Relaxed surfaces of W9As (P4/nmm)

Miller indices refer to the conventional cell with roughly a = 3.2 Å, c = 31.7 Å. A slab's termination, or an adsorbate's site, needn't be the most stable one. Unless it was free, the lattice is the bulk crystal's, which may come from another functional.

A (001) slab (2 As and 18 W atoms), relaxed in r2SCAN:
20
Lattice="3.1812 0 0 0 3.1812 0 0 0 44.219" pbc="T T F"
As 2.386 2.386 7.368
W 0.795 0.795 8.734
W 2.386 2.386 10.279
W 0.795 0.795 11.849
W 2.386 2.386 13.422
W 0.795 0.795 15.006
W 2.386 2.386 16.58
W 0.795 0.795 18.166
W 2.386 2.386 19.738
W 0.795 0.795 21.323
W 2.386 2.386 22.896
W 0.795 0.795 24.481
W 2.386 2.386 26.053
W 0.795 0.795 27.639
W 2.386 2.386 29.213
W 0.795 0.795 30.797
W 2.386 2.386 32.37
W 0.795 0.795 33.94
W 2.386 2.386 35.485
As 0.795 0.795 36.851

A (111) slab (10 As and 90 W atoms), relaxed in r2SCAN:
100
Lattice="4.4989 0 0 2.2494 32.4543 0 0 0 25.7593" pbc="T T F"
As 4.499 18.307 6.838
W 2.249 19.186 7.611
W 4.499 20.715 7.737
W 2.249 22.183 7.863
W 4.499 23.693 7.948
W 2.249 25.24 8.025
W 4.499 26.768 8.136
W 2.249 28.311 8.216
W 4.499 29.858 8.312
W 2.249 31.408 8.404
W 2.249 0.498 8.499
W 4.499 2.05 8.595
As 4.499 13.723 8.569
W 2.249 3.598 8.688
W 4.499 5.144 8.797
W 2.249 6.677 8.875
W 4.499 8.227 8.99
W 2.249 9.738 9.092
W 4.499 11.215 9.151
W 2.249 12.749 9.225
As 2.249 17.477 9.573
W 4.499 18.836 9.738
W 2.249 20.357 9.899
W 4.499 21.954 10.04
W 2.249 23.486 10.133
W 4.499 25.063 10.207
W 2.249 26.608 10.305
W 4.499 28.172 10.396
W 2.249 29.719 10.489
W 4.499 31.273 10.581
W 4.499 0.369 10.675
W 2.249 1.922 10.771
W 4.499 3.47 10.867
W 2.249 5.034 10.966
W 4.499 6.58 11.059
W 2.249 8.156 11.179
W 4.499 9.688 11.278
W 2.249 11.288 11.34
W 4.499 12.82 11.369
As 2.249 14.195 11.388
As 4.499 17.339 11.972
W 2.249 18.605 12.06
W 4.499 20.171 12.157
W 2.249 21.759 12.256
W 4.499 23.331 12.356
W 2.249 24.919 12.454
W 4.499 26.464 12.549
W 2.249 28.03 12.644
W 4.499 29.577 12.738
W 2.249 31.135 12.833
W 2.249 0.228 12.926
W 4.499 1.786 13.021
W 2.249 3.333 13.115
W 4.499 4.899 13.21
W 2.249 6.444 13.305
W 4.499 8.032 13.404
W 2.249 9.604 13.503
W 4.499 11.192 13.602
W 2.249 12.758 13.7
As 4.499 14.024 13.788
As 2.249 17.168 14.371
W 4.499 18.543 14.39
W 2.249 20.075 14.42
W 4.499 21.675 14.482
W 2.249 23.207 14.58
W 4.499 24.783 14.701
W 2.249 26.329 14.793
W 4.499 27.893 14.893
W 2.249 29.441 14.988
W 4.499 30.994 15.085
W 4.499 0.09 15.179
W 2.249 1.644 15.27
W 4.499 3.191 15.363
W 2.249 4.755 15.454
W 4.499 6.3 15.552
W 2.249 7.877 15.626
W 4.499 9.409 15.72
W 2.249 11.006 15.86
W 4.499 12.527 16.022
As 2.249 13.886 16.187
W 2.249 18.614 16.535
W 4.499 20.148 16.608
W 2.249 21.625 16.668
W 4.499 23.136 16.769
W 2.249 24.686 16.884
W 4.499 26.219 16.963
W 2.249 27.765 17.071
As 4.499 17.64 17.19
W 4.499 29.313 17.164
W 2.249 30.865 17.261
W 4.499 1.505 17.447
W 4.499 32.41 17.355
W 2.249 3.052 17.543
W 4.499 4.595 17.623
W 2.249 6.122 17.734
W 4.499 7.67 17.811
W 2.249 9.179 17.896
W 4.499 10.648 18.022
W 2.249 12.177 18.148
As 4.499 13.055 18.922

A (110) slab (10 As and 90 W atoms), relaxed in r2SCAN:
100
Lattice="4.4989 0 0 0 32.3763 0 0 0 23.7377" pbc="T T F"
As 2.249 13.967 6.691
As 0 18.409 6.691
W 0 0.774 7.433
W 2.249 2.328 7.435
W 0 3.878 7.433
W 2.249 5.426 7.447
W 0 6.959 7.431
W 2.249 11.5 7.425
W 0 13.038 7.403
W 2.249 19.338 7.403
W 0 20.876 7.425
W 2.249 25.417 7.431
W 0 26.951 7.447
W 2.249 28.498 7.433
W 0 30.049 7.435
W 2.249 31.603 7.433
W 2.249 8.511 7.45
W 0 10.025 7.459
W 2.249 22.351 7.459
W 0 23.865 7.45
W 2.249 13.247 9.535
As 0 14.617 9.468
As 2.249 17.759 9.468
W 0 19.129 9.535
W 2.249 0.777 9.612
W 0 2.333 9.615
W 2.249 3.883 9.616
W 0 5.45 9.621
W 2.249 6.999 9.618
W 0 8.578 9.641
W 2.249 10.114 9.644
W 0 11.714 9.605
W 2.249 20.662 9.605
W 0 22.262 9.644
W 2.249 23.798 9.641
W 0 25.377 9.618
W 2.249 26.926 9.621
W 0 28.493 9.616
W 2.249 30.043 9.615
W 0 31.6 9.612
W 0 0.775 11.869
W 2.249 2.336 11.869
W 0 3.886 11.869
W 2.249 5.454 11.869
W 0 7.003 11.869
W 2.249 8.593 11.869
W 0 10.169 11.869
W 2.249 11.759 11.869
W 0 13.329 11.869
As 2.249 14.595 11.869
As 0 17.781 11.869
W 2.249 19.047 11.869
W 0 20.617 11.869
W 2.249 22.207 11.869
W 0 23.783 11.869
W 2.249 25.373 11.869
W 0 26.922 11.869
W 2.249 28.49 11.869
W 0 30.041 11.869
W 2.249 31.601 11.869
W 2.249 0.777 14.125
W 0 2.333 14.122
W 2.249 3.883 14.121
W 0 5.45 14.117
W 2.249 6.999 14.12
W 0 8.578 14.097
W 2.249 10.114 14.094
W 0 11.714 14.133
W 2.249 20.662 14.133
W 0 22.262 14.094
W 2.249 23.798 14.097
W 0 25.377 14.12
W 2.249 26.926 14.117
W 0 28.493 14.121
W 2.249 30.043 14.122
W 0 31.6 14.125
W 2.249 13.247 14.203
W 0 19.129 14.203
As 0 14.617 14.269
As 2.249 17.759 14.269
W 0 0.774 16.305
W 2.249 2.328 16.303
W 0 3.878 16.304
W 2.249 5.426 16.29
W 0 6.959 16.306
W 2.249 8.511 16.288
W 0 10.025 16.279
W 2.249 11.5 16.313
W 0 13.038 16.334
W 2.249 19.338 16.334
W 0 20.876 16.313
W 2.249 22.351 16.279
W 0 23.865 16.288
W 2.249 25.417 16.306
W 0 26.951 16.29
W 2.249 28.498 16.304
W 0 30.049 16.303
W 2.249 31.603 16.305
As 2.249 13.967 17.047
As 0 18.409 17.047

A (113) slab (10 As and 90 W atoms), relaxed in r2SCAN with the first 58 atoms held:
100
Lattice="4.4989 0 0 2.2494 33.0721 0 0 0 29.5636" pbc="T T F"
W 2.249 5.353 11.828
As 4.499 16.118 11.774
W 4.499 27.142 11.774
W 2.249 17.446 12.051
W 2.249 28.683 12.095
W 4.499 6.9 12.151
W 4.499 18.968 12.368
W 4.499 30.236 12.419
W 2.249 8.442 12.472
W 2.249 20.499 12.687
W 2.249 31.777 12.74
W 4.499 9.973 12.791
W 4.499 22.041 13.009
W 2.249 0.258 13.064
W 2.249 11.495 13.108
W 2.249 23.588 13.331
W 4.499 1.799 13.385
As 4.499 12.823 13.385
W 2.249 3.349 13.708
W 4.499 25.133 13.653
W 4.499 4.894 14.03
As 2.249 15.659 13.976
W 2.249 26.683 13.976
W 4.499 16.987 14.253
W 4.499 28.224 14.298
W 2.249 6.441 14.353
W 2.249 18.509 14.57
W 2.249 29.777 14.621
W 4.499 7.983 14.674
W 4.499 20.04 14.889
W 4.499 31.318 14.942
W 2.249 9.514 14.993
W 2.249 21.582 15.211
W 4.499 11.036 15.31
W 2.249 32.871 15.266
W 4.499 23.129 15.533
W 2.249 1.34 15.587
As 2.249 12.364 15.587
W 4.499 2.89 15.91
W 2.249 24.674 15.855
W 2.249 4.435 16.232
As 4.499 15.2 16.178
W 4.499 26.224 16.178
W 2.249 16.528 16.455
W 2.249 27.765 16.5
W 4.499 5.982 16.555
W 4.499 18.05 16.772
W 4.499 29.318 16.823
W 2.249 7.524 16.876
W 2.249 19.581 17.092
W 2.249 30.859 17.145
W 4.499 9.055 17.195
W 4.499 21.123 17.413
W 2.249 10.577 17.513
W 4.499 32.412 17.468
W 2.249 22.67 17.735
W 4.499 0.881 17.789
As 4.499 11.905 17.789
As 4.499 17.894 6.818
W 2.249 18.651 7.712
W 4.499 20.139 8.064
W 2.249 21.569 8.403
W 4.499 23.06 8.71
W 2.249 24.582 9.02
W 4.499 26.089 9.346
As 2.249 16.691 9.431
W 2.249 27.617 9.659
W 4.499 18.001 9.791
W 4.499 29.149 9.984
W 2.249 19.481 10.146
W 2.249 30.689 10.309
W 4.499 21.036 10.524
W 4.499 32.228 10.632
W 2.249 22.541 10.838
W 4.499 0.706 10.957
W 4.499 24.091 11.142
W 2.249 2.256 11.27
W 2.249 25.612 11.464
W 4.499 3.811 11.597
W 4.499 24.213 17.966
W 2.249 2.412 18.1
W 2.249 25.767 18.293
W 4.499 3.932 18.422
W 4.499 27.317 18.606
W 2.249 5.482 18.726
W 2.249 28.867 18.932
W 4.499 6.987 19.04
W 4.499 30.406 19.254
W 2.249 8.543 19.418
W 2.249 31.946 19.58
W 4.499 10.022 19.773
W 2.249 0.406 19.905
As 2.249 11.332 20.132
W 4.499 1.934 20.217
W 2.249 3.442 20.544
W 4.499 4.963 20.854
W 2.249 6.454 21.161
W 4.499 7.884 21.499
W 2.249 9.372 21.852
As 4.499 10.129 22.746
